Relaxed structures: F-43m AlAs(100) on I-42d SiO2(001)

8 cells of AlAs(100) on 5 of SiO2(001), with [001] along [120]; the film is strained by −3.6% and −3.6% in the plane and +3.4% along its normal. The learned potential PET-MAD placed the film on the substrate, for up to three pairs of terminations. DFT then relaxed up to 6 Å on each side of the interface, with the rest of the substrate held and the rest of the film rigid, and the same atoms of each slab alone.

The interface (56 Al, 56 As, 100 O and 50 Si atoms), relaxed in r2SCAN+rVV10:
262
Lattice="4.8856 9.7713 0 -9.7713 4.8856 0 0 0 50.4" pbc="T T F"
O -2.706 3.161 6.69
O -7.592 8.046 6.69
O -2.706 8.046 6.69
O 2.179 8.046 6.69
O -2.706 12.932 6.69
Si -7.086 4.274 7.577
Si -2.2 4.274 7.577
Si -7.086 9.159 7.577
Si -2.2 9.159 7.577
Si 2.685 9.16 7.577
O -5.567 4.529 7.993
O -0.682 4.529 7.993
O -5.567 9.415 7.993
O -0.682 9.415 7.993
O 4.204 9.415 7.993
O -7.985 5.303 8.437
O -3.099 5.303 8.437
O 1.787 5.303 8.437
O -3.099 10.188 8.437
O 1.787 10.188 8.437
Si -9.439 5.085 9.116
Si -4.553 5.085 9.116
Si 0.332 5.085 9.116
Si -4.553 9.971 9.116
Si 0.332 9.971 9.116
O -0.257 1.563 9.731
O -5.143 6.449 9.731
O -0.258 6.449 9.731
O -5.143 11.335 9.731
O -0.258 11.335 9.731
O -4.333 3.999 10.291
O 0.553 3.999 10.291
O -4.333 8.884 10.291
O 0.553 8.884 10.291
O -4.333 13.77 10.291
Si -4.828 2.606 10.925
Si 0.057 2.606 10.925
Si -4.828 7.492 10.925
Si 0.057 7.492 10.925
Si -4.828 12.377 10.925
O -1.257 2.931 11.792
O -6.142 7.817 11.792
O -1.257 7.817 11.792
O 3.629 7.817 11.792
O -1.257 12.702 11.792
O -3.687 1.95 11.855
O -8.572 6.836 11.855
O -3.687 6.836 11.855
O 1.199 6.835 11.855
O -3.687 11.721 11.855
Si -2.443 2.443 12.758
Si -7.329 7.329 12.758
Si -2.443 7.329 12.758
Si 2.443 7.329 12.758
Si -2.443 12.214 12.758
O -1.916 1.221 13.67
O -2.97 3.664 13.67
O -6.801 6.107 13.67
O -1.916 6.107 13.67
O 2.97 6.107 13.67
O -7.856 8.55 13.67
O -2.97 8.55 13.67
O 1.916 8.55 13.67
O -1.916 10.993 13.67
O -2.97 13.436 13.67
Si -7.329 4.886 14.582
Si -2.443 4.886 14.582
Si 2.443 4.886 14.582
Si -2.443 9.771 14.582
Si 2.443 9.771 14.582
O -6.107 4.359 15.495
O -1.221 4.359 15.495
O -8.55 5.413 15.495
O -3.664 5.413 15.495
O 1.221 5.413 15.495
O -6.107 9.244 15.495
O -1.221 9.244 15.495
O 3.664 9.244 15.495
O -3.664 10.299 15.495
O 1.221 10.299 15.495
Si 0 0 16.407
Si -4.886 4.886 16.407
Si 0 4.886 16.407
Si -4.886 9.771 16.407
Si 0 9.771 16.407
O -0.527 1.221 17.319
O -4.359 3.664 17.319
O 0.527 3.664 17.319
O -5.413 6.107 17.319
O -0.527 6.107 17.319
O -4.359 8.55 17.319
O 0.527 8.55 17.319
O -5.413 10.993 17.319
O -0.527 10.993 17.319
O -4.359 13.435 17.319
Si -4.886 2.443 18.231
Si 0 2.443 18.231
Si -4.886 7.329 18.231
Si 0 7.329 18.231
Si -4.886 12.214 18.231
O -8.495 6.669 18.965
O -3.624 6.739 19.035
O 3.628 7.984 18.972
O -1.156 2.965 19.216
O 1.241 6.891 19.178
O -6.057 7.741 19.243
O -3.712 11.726 19.201
O -1.237 12.599 19.211
O -3.654 2.121 19.26
O -1.208 7.734 19.259
Si -7.446 7.347 19.96
Si 2.597 7.277 19.974
Si -2.564 7.36 20.066
Si -2.529 12.302 20.127
Si -2.355 2.458 20.178
O 1.686 3.841 20.474
O -6.43 10.798 20.487
O -3.233 8.718 20.687
O -1.885 1.118 20.937
O -2.939 13.667 20.872
O -7.253 6.415 21.236
O 2.414 8.296 21.184
O -2.556 3.64 21.296
O -2.411 6.275 21.25
O -2.349 11.185 21.287
Si -7.285 9.77 21.397
Si -2.732 9.731 21.836
Si 2.543 9.704 21.946
Si -7.362 4.997 21.958
O 1.372 5.785 22.06
Si -2.287 4.965 22.179
O -6.332 8.916 22.412
O -5.859 4.781 22.497
O -1.475 9.104 22.544
O 1.061 10.028 22.467
O -0.928 5.186 23.008
O -3.973 9.836 23.008
O 3.652 9.598 23.127
O -8.403 5.017 23.189
Si 0.42 6.085 23.325
O -3.436 4.87 23.432
O 0.338 7.673 23.383
Si -0.066 9.241 23.395
O -4.347 7.306 23.544
Si -5.155 8.659 23.477
O -4.565 12.362 23.58
Si -5.016 4.237 23.747
O -5.226 2.683 23.823
Si -4.76 13.944 23.825
Al -4.09 10.993 24.483
O 1.21 5.57 24.598
Al -3.523 6.304 24.754
Al -0.222 11.087 24.941
Al 1.596 4.218 25.526
As -5.742 9.293 25.672
As -0.397 3.058 25.878
As -5.479 5.202 25.887
As -1.509 6.893 25.862
As 2.674 8.223 26.009
As -2.379 10.741 26.079
As -3.259 1.979 26.209
As -4.785 14.019 26.181
Al -0.952 4.993 27.304
Al -5.591 7.318 27.284
Al -2.072 8.636 27.399
Al 0.222 1.457 27.529
Al -4.417 3.599 27.496
Al -3.298 12.439 27.504
Al 1.736 9.862 27.623
Al 2.83 6.607 27.732
As 0.958 5.57 28.832
As -7.497 6.818 28.79
As -3.885 8.002 28.887
As -0.232 9.227 28.914
As -6.317 3.192 28.969
As -2.643 4.405 28.959
As -4.991 11.659 29.053
As -1.395 0.716 29.153
Al 1.655 3.754 30.353
Al -6.905 5.032 30.399
Al -3.239 6.211 30.411
Al 0.414 7.419 30.392
Al -4.446 9.782 30.445
Al -0.809 11.079 30.392
Al -2.043 2.599 30.45
Al 4.113 8.623 30.481
As -3.852 1.932 31.88
As -0.188 3.153 31.88
As -8.737 4.375 31.88
As -5.073 5.596 31.88
As -1.409 6.818 31.88
As 2.255 8.039 31.88
As -6.295 9.26 31.88
As -2.63 10.482 31.88
Al 0.423 1.321 33.346
Al -4.462 3.764 33.346
Al -0.798 4.985 33.346
Al 2.866 6.207 33.346
Al -5.684 7.428 33.346
Al -2.02 8.65 33.346
Al 1.645 9.871 33.346
Al -3.241 12.314 33.346
As -1.409 0.71 34.811
As -6.295 3.153 34.811
As -2.63 4.375 34.811
As 1.034 5.596 34.811
As -7.516 6.817 34.811
As -3.852 8.039 34.811
As -0.187 9.26 34.811
As -5.073 11.703 34.811
Al -2.02 2.543 36.277
Al 1.645 3.764 36.277
Al -6.905 4.985 36.277
Al -3.241 6.207 36.277
Al 0.423 7.428 36.277
Al 4.087 8.65 36.277
Al -4.462 9.871 36.277
Al -0.798 11.092 36.277
As -3.852 1.932 37.742
As -0.188 3.153 37.742
As -8.737 4.375 37.742
As -5.073 5.596 37.742
As -1.409 6.818 37.742
As 2.255 8.039 37.742
As -6.295 9.26 37.742
As -2.63 10.482 37.742
Al 0.423 1.321 39.207
Al -4.462 3.764 39.207
Al -0.798 4.985 39.207
Al 2.866 6.207 39.207
Al -5.684 7.428 39.207
Al -2.02 8.65 39.207
Al 1.645 9.871 39.207
Al -3.241 12.314 39.207
As -1.396 0.72 40.67
As -6.282 3.162 40.67
As -2.646 4.373 40.67
As 1.047 5.605 40.67
As -7.532 6.816 40.67
As -3.839 8.048 40.67
As -0.203 9.259 40.67
As -5.089 11.702 40.67
Al -2.019 2.547 42.168
Al 1.646 3.769 42.166
Al -6.905 4.989 42.168
Al -3.24 6.212 42.166
Al 0.424 7.432 42.168
Al 4.089 8.655 42.166
Al -4.462 9.875 42.168
Al -0.797 11.098 42.166
Al 0.427 1.329 43.598
Al -4.458 3.772 43.598
Al 2.87 6.215 43.598
Al -2.015 8.657 43.598
As -0.297 3.49 43.692
As -5.182 5.933 43.692
As -1.3 6.493 43.692
As 2.146 8.376 43.692
As -6.185 8.936 43.692
As -2.74 10.819 43.692
As 1.143 11.378 43.692
As -3.743 13.821 43.692

The strained slab of F-43m AlAs(100) alone (56 Al and 56 As atoms), relaxed in r2SCAN+rVV10:
112
Lattice="4.8856 9.7713 0 -9.7713 4.8856 0 0 0 32" pbc="T T F"
As -3.508 1.969 7.113
As -0.486 2.975 7.114
Al 1.667 3.694 7.118
As -8.395 4.411 7.112
As -5.371 5.419 7.114
Al -3.218 6.138 7.118
As -1.063 6.855 7.112
As 1.955 7.861 7.114
Al 4.108 8.579 7.118
As -5.95 9.297 7.112
As -2.93 10.304 7.114
Al -0.776 11.023 7.118
Al 0.445 1.25 8.656
Al -4.441 3.694 8.656
Al -0.776 4.915 8.655
Al 2.888 6.136 8.655
Al -5.662 7.358 8.655
Al -1.997 8.579 8.655
Al 1.665 9.8 8.656
Al -3.22 12.243 8.656
As -2.612 4.317 10.143
As 1.06 5.513 10.142
As -7.498 6.76 10.142
As -3.825 7.956 10.142
As -0.171 9.202 10.143
As 3.502 10.398 10.142
As -5.056 11.645 10.143
As -1.383 12.841 10.142
Al -1.998 2.472 11.595
Al 1.666 3.693 11.611
Al -6.884 4.915 11.595
Al -3.22 6.136 11.611
Al 0.445 7.357 11.595
Al 4.109 8.579 11.611
Al -4.441 9.8 11.595
Al -0.777 11.022 11.611
As -0.166 3.082 13.066
As -5.052 5.525 13.066
As -1.388 6.746 13.066
As 2.277 7.968 13.066
As -6.273 9.189 13.066
As -2.609 10.41 13.066
As 1.055 11.632 13.066
As -3.83 14.075 13.066
Al 0.445 1.25 14.531
Al -4.441 3.693 14.531
Al -0.777 4.914 14.531
Al 2.887 6.135 14.531
Al -5.662 7.357 14.531
Al -1.998 8.578 14.531
Al 1.666 9.8 14.531
Al -3.22 12.242 14.531
As -2.609 4.303 15.996
As 1.055 5.525 15.996
As -7.495 6.746 15.996
As -3.83 7.968 15.996
As -0.166 9.189 15.996
As 3.498 10.41 15.996
As -5.052 11.632 15.996
As -1.387 12.853 15.996
Al -1.998 2.471 17.462
Al 1.666 3.693 17.462
Al -6.884 4.914 17.462
Al -3.22 6.135 17.462
Al 0.445 7.357 17.462
Al 4.109 8.578 17.462
Al -4.441 9.8 17.462
Al -0.777 11.021 17.462
As -0.166 3.082 18.927
As -5.052 5.525 18.927
As -1.388 6.746 18.927
As 2.277 7.968 18.927
As -6.273 9.189 18.927
As -2.609 10.41 18.927
As 1.055 11.632 18.927
As -3.83 14.075 18.927
Al 0.445 1.25 20.392
Al -4.441 3.693 20.392
Al -0.777 4.914 20.392
Al 2.887 6.135 20.392
Al -5.662 7.357 20.392
Al -1.998 8.578 20.392
Al 1.666 9.8 20.392
Al -3.22 12.242 20.392
As -2.625 4.302 21.855
As 1.068 5.534 21.855
As -7.51 6.745 21.855
As -3.817 7.977 21.855
As -0.182 9.187 21.855
As 3.511 10.419 21.855
As -5.067 11.63 21.855
As -1.375 12.862 21.855
Al -1.998 2.475 23.353
Al 1.668 3.698 23.351
Al -6.883 4.918 23.353
Al -3.218 6.141 23.351
Al 0.445 7.361 23.353
Al 4.11 8.584 23.351
Al -4.441 9.804 23.353
Al -0.775 11.026 23.351
Al 0.449 1.257 24.783
Al -4.437 3.7 24.783
Al 2.892 6.143 24.783
Al -1.994 8.586 24.783
As -0.275 3.419 24.877
As -5.161 5.862 24.877
As -1.278 6.421 24.877
As 2.168 8.304 24.877
As -6.164 8.864 24.877
As -2.718 10.747 24.877
As 1.165 11.307 24.877
As -3.721 13.75 24.877

The interface (56 Al, 56 As, 100 O and 50 Si atoms), relaxed in r2SCAN+rVV10:
262
Lattice="4.8856 9.7713 0 -9.7713 4.8856 0 0 0 51.84" pbc="T T F"
O -2.706 3.161 6.542
O -7.592 8.046 6.542
O -2.706 8.046 6.542
O 2.179 8.046 6.542
O -2.706 12.932 6.542
Si -7.086 4.274 7.429
Si -2.2 4.274 7.429
Si -7.086 9.159 7.429
Si -2.2 9.159 7.429
Si 2.685 9.16 7.429
O -5.567 4.529 7.845
O -0.682 4.529 7.845
O -5.567 9.415 7.845
O -0.682 9.415 7.845
O 4.204 9.415 7.845
O -7.985 5.303 8.289
O -3.099 5.303 8.289
O 1.787 5.303 8.289
O -3.099 10.188 8.289
O 1.787 10.188 8.289
Si -9.439 5.085 8.968
Si -4.553 5.085 8.968
Si 0.332 5.085 8.968
Si -4.553 9.971 8.968
Si 0.332 9.971 8.968
O -0.257 1.563 9.584
O -5.143 6.449 9.584
O -0.258 6.449 9.584
O -5.143 11.335 9.584
O -0.258 11.335 9.584
O -4.333 3.999 10.143
O 0.553 3.999 10.143
O -4.333 8.884 10.143
O 0.553 8.884 10.143
O -4.333 13.77 10.143
Si -4.828 2.606 10.777
Si 0.057 2.606 10.777
Si -4.828 7.492 10.777
Si 0.057 7.492 10.777
Si -4.828 12.377 10.777
O -1.257 2.931 11.644
O -6.142 7.817 11.644
O -1.257 7.817 11.644
O 3.629 7.817 11.644
O -1.257 12.702 11.644
O -3.687 1.95 11.707
O -8.572 6.836 11.707
O -3.687 6.836 11.707
O 1.199 6.835 11.707
O -3.687 11.721 11.707
Si -2.443 2.443 12.61
Si -7.329 7.329 12.61
Si -2.443 7.329 12.61
Si 2.443 7.329 12.61
Si -2.443 12.214 12.61
O -1.916 1.221 13.522
O -2.97 3.664 13.522
O -6.801 6.107 13.522
O -1.916 6.107 13.522
O 2.97 6.107 13.522
O -7.856 8.55 13.522
O -2.97 8.55 13.522
O 1.916 8.55 13.522
O -1.916 10.993 13.522
O -2.97 13.436 13.522
Si -7.329 4.886 14.434
Si -2.443 4.886 14.434
Si 2.443 4.886 14.434
Si -2.443 9.771 14.434
Si 2.443 9.771 14.434
O -6.107 4.359 15.347
O -1.221 4.359 15.347
O -8.55 5.413 15.347
O -3.664 5.413 15.347
O 1.221 5.413 15.347
O -6.107 9.244 15.347
O -1.221 9.244 15.347
O 3.664 9.244 15.347
O -3.664 10.299 15.347
O 1.221 10.299 15.347
Si 0 0 16.259
Si -4.886 4.886 16.259
Si 0 4.886 16.259
Si -4.886 9.771 16.259
Si 0 9.771 16.259
O -0.527 1.221 17.171
O -4.359 3.664 17.171
O 0.527 3.664 17.171
O -5.413 6.107 17.171
O -0.527 6.107 17.171
O -4.359 8.55 17.171
O 0.527 8.55 17.171
O -5.413 10.993 17.171
O -0.527 10.993 17.171
O -4.359 13.435 17.171
Si -4.886 2.443 18.084
Si 0 2.443 18.084
Si -4.886 7.329 18.084
Si 0 7.329 18.084
Si -4.886 12.214 18.084
O -8.551 6.742 18.943
O -1.271 12.844 18.884
O -1.217 2.991 18.981
O -3.647 6.825 19.008
O 1.261 6.801 18.953
O 3.67 7.918 18.953
O -3.666 11.668 18.978
O -3.704 2.036 19.107
O -6.091 7.733 19.077
O -1.177 7.746 19.096
Si -2.472 12.339 19.833
Si -7.419 7.347 19.904
Si 2.465 7.363 19.861
Si -2.398 2.488 19.953
Si -2.471 7.355 19.983
O 1.808 3.834 20.554
O -2.925 8.721 20.708
O -1.814 11.181 20.744
O -3.159 13.552 20.679
O -1.87 1.204 20.776
O 3.066 6.167 20.76
O 1.924 8.574 20.769
O -2.703 3.679 20.991
O -2.141 6.236 21.112
O -7.211 6.282 21.093
Si -7.192 9.736 21.536
Si -2.436 9.975 21.603
Si 2.362 9.814 21.688
Si -7.551 4.864 21.774
Si -2.354 4.894 21.989
O -5.91 8.982 22.185
O -6.132 4.277 22.275
O -3.771 10.554 22.316
O 1.063 10.395 22.459
O 1.521 5.283 22.661
O -1.374 9.5 22.697
O -0.974 4.623 22.849
O 3.51 9.363 22.751
O -3.619 4.993 23.006
O -8.638 5.073 23.003
Si -4.744 9.576 23.166
O 0.717 8.001 23.361
Si 0.071 9.514 23.419
Si -5.133 4.63 23.494
Si -0.331 0.355 23.721
Si 0.353 5.013 23.713
O -3.875 8.48 23.979
As -1.871 2.214 24.374
O -5.193 3.407 24.561
As 0.052 7.069 24.815
O 1.128 4.116 24.947
As -5.89 6.331 24.921
As -5.703 10.648 24.917
O 4.469 9.302 25.221
Al -4.372 8.503 25.68
Al -7.78 7.59 25.802
Al -0.259 9.549 25.89
Al -5.854 4.115 26.032
Al 1.818 5.841 25.974
Al -4.926 12.577 26.057
Al -1.373 0.819 26.24
Al -1.895 3.998 26.209
As -2.254 9.032 27.183
As -2.862 12.896 27.293
As -0.349 5.455 27.393
As 0.462 1.765 27.49
As -3.983 4.347 27.503
As -5.894 8.049 27.54
As 1.502 10.226 27.495
As 3.136 6.965 27.694
Al -1.357 7.304 28.742
Al -2.491 10.932 28.757
Al -3.734 2.421 28.943
Al -8.523 4.834 28.903
Al -4.94 6.21 28.874
Al -0.009 3.639 28.983
Al -6.121 9.901 29.03
Al 2.258 8.611 29.131
As -0.714 11.585 30.343
As -1.888 3.044 30.394
As 1.802 4.303 30.428
As -6.729 5.496 30.377
As -3.104 6.742 30.357
As 0.386 7.899 30.406
As 4.249 9.192 30.389
As -4.234 10.426 30.402
Al -1.277 1.23 31.851
Al -6.163 3.673 31.851
Al -2.499 4.894 31.851
Al 1.165 6.115 31.851
Al -7.385 7.337 31.851
Al -3.72 8.558 31.851
Al -0.056 9.78 31.851
Al -4.942 12.222 31.851
As 0.555 1.84 33.317
As -4.331 4.283 33.317
As -0.667 5.505 33.317
As 2.998 6.726 33.317
As -5.552 7.948 33.317
As -1.888 9.169 33.317
As 1.776 10.39 33.317
As -3.11 12.833 33.317
Al -3.72 2.451 34.782
Al -0.056 3.672 34.782
Al -8.606 4.894 34.782
Al -4.942 6.115 34.782
Al -1.277 7.337 34.782
Al 2.387 8.558 34.782
Al -6.163 9.78 34.782
Al -2.499 11.001 34.782
As -1.888 3.062 36.247
As 1.776 4.283 36.247
As -6.774 5.505 36.247
As -3.11 6.726 36.247
As 0.555 7.948 36.247
As 4.219 9.169 36.247
As -4.331 10.39 36.247
As -0.667 11.612 36.247
Al -1.277 1.23 37.713
Al -6.163 3.673 37.713
Al -2.499 4.894 37.713
Al 1.165 6.115 37.713
Al -7.385 7.337 37.713
Al -3.72 8.558 37.713
Al -0.056 9.78 37.713
Al -4.942 12.222 37.713
As 0.555 1.84 39.178
As -4.331 4.283 39.178
As -0.667 5.505 39.178
As 2.998 6.726 39.178
As -5.552 7.948 39.178
As -1.888 9.169 39.178
As 1.776 10.39 39.178
As -3.11 12.833 39.178
Al -3.723 2.471 40.641
Al -0.049 3.654 40.639
Al -8.608 4.914 40.641
Al -4.935 6.097 40.639
Al -1.28 7.357 40.641
Al 2.394 8.54 40.639
Al -6.166 9.8 40.641
Al -2.492 10.983 40.639
As -1.885 3.064 42.114
As 1.777 4.281 42.113
As -6.771 5.507 42.114
As -3.108 6.724 42.113
As 0.558 7.95 42.114
As 4.22 9.167 42.113
As -4.328 10.393 42.114
As -0.666 11.61 42.113
Al -1.724 1.081 43.501
Al -6.61 3.524 43.501
Al -2.042 5.045 43.506
Al 0.719 5.967 43.501
Al -6.928 7.488 43.506
Al -4.167 8.41 43.501
Al 0.401 9.931 43.506
Al -4.485 12.373 43.506
As -0.661 5.511 45.322
As -5.547 7.954 45.322
As 1.782 10.397 45.322
As -3.104 12.84 45.322

The strained slab of F-43m AlAs(100) alone (56 Al and 56 As atoms), relaxed in r2SCAN+rVV10:
112
Lattice="4.8856 9.7713 0 -9.7713 4.8856 0 0 0 34.56" pbc="T T F"
As -1.939 3.108 6.747
As -5.16 10.326 6.869
As -6.007 6.414 6.975
As 0.134 6.58 7.755
Al 2.329 5.334 8.082
Al -4.685 8.291 8.183
Al -2.265 4.542 8.545
Al -7.547 7.69 8.543
Al -1.572 1.718 8.553
Al -6.109 4.678 8.623
Al -4.734 11.686 8.75
Al -0.026 8.763 8.894
As -2.273 9.047 9.697
As -2.922 12.966 9.739
As 0.45 1.761 9.886
As -0.622 5.633 9.931
As 1.672 10.239 9.859
As -4.207 4.321 10.01
As 3.071 6.674 10.083
As -5.758 7.903 10.282
Al -2.411 10.994 11.232
Al 0.05 3.682 11.339
Al -3.728 2.37 11.39
Al -8.642 4.852 11.376
Al -1.424 7.436 11.375
Al -4.928 6.073 11.532
Al 2.379 8.524 11.456
Al -6.078 9.823 11.623
As -1.85 3.074 12.808
As -0.673 11.59 12.848
As 1.776 4.287 12.928
As -6.828 5.463 12.893
As -3.106 6.721 12.937
As 0.486 7.941 12.855
As 4.211 9.154 12.886
As -4.164 10.454 12.902
Al -1.276 1.226 14.346
Al -6.162 3.669 14.346
Al -2.498 4.89 14.346
Al 1.167 6.111 14.346
Al -7.383 7.333 14.346
Al -3.719 8.554 14.346
Al -0.055 9.776 14.346
Al -4.94 12.218 14.346
As 0.556 1.836 15.811
As -4.33 4.279 15.811
As -0.665 5.501 15.811
As 2.999 6.722 15.811
As -5.551 7.944 15.811
As -1.887 9.165 15.811
As 1.777 10.386 15.811
As -3.108 12.829 15.811
Al -3.719 2.447 17.277
Al -0.055 3.669 17.277
Al -8.605 4.89 17.277
Al -4.94 6.111 17.277
Al -1.276 7.333 17.277
Al 2.388 8.554 17.277
Al -6.162 9.776 17.277
Al -2.498 10.997 17.277
As -1.887 3.058 18.742
As 1.777 4.279 18.742
As -6.772 5.501 18.742
As -3.108 6.722 18.742
As 0.556 7.944 18.742
As 4.22 9.165 18.742
As -4.33 10.386 18.742
As -0.665 11.608 18.742
Al -1.276 1.226 20.207
Al -6.162 3.669 20.207
Al -2.498 4.89 20.207
Al 1.167 6.111 20.207
Al -7.383 7.333 20.207
Al -3.719 8.554 20.207
Al -0.055 9.776 20.207
Al -4.94 12.218 20.207
As 0.556 1.836 21.673
As -4.33 4.279 21.673
As -0.665 5.501 21.673
As 2.999 6.722 21.673
As -5.551 7.944 21.673
As -1.887 9.165 21.673
As 1.777 10.386 21.673
As -3.108 12.829 21.673
Al -3.721 2.467 23.136
Al -0.048 3.65 23.134
Al -8.607 4.91 23.136
Al -4.933 6.093 23.134
Al -1.278 7.353 23.136
Al 2.395 8.536 23.134
Al -6.164 9.796 23.136
Al -2.49 10.979 23.134
As -1.884 3.06 24.609
As 1.779 4.277 24.607
As -6.769 5.503 24.609
As -3.107 6.72 24.607
As 0.559 7.946 24.609
As 4.221 9.163 24.607
As -4.327 10.389 24.609
As -0.664 11.606 24.607
Al -1.723 1.077 25.996
Al -6.608 3.52 25.996
Al -2.041 5.041 26.001
Al 0.72 5.963 25.996
Al -6.926 7.484 26.001
Al -4.165 8.406 25.996
Al 0.402 9.927 26.001
Al -4.484 12.369 26.001
As -0.66 5.507 27.816
As -5.546 7.95 27.816
As 1.783 10.393 27.816
As -3.103 12.836 27.816
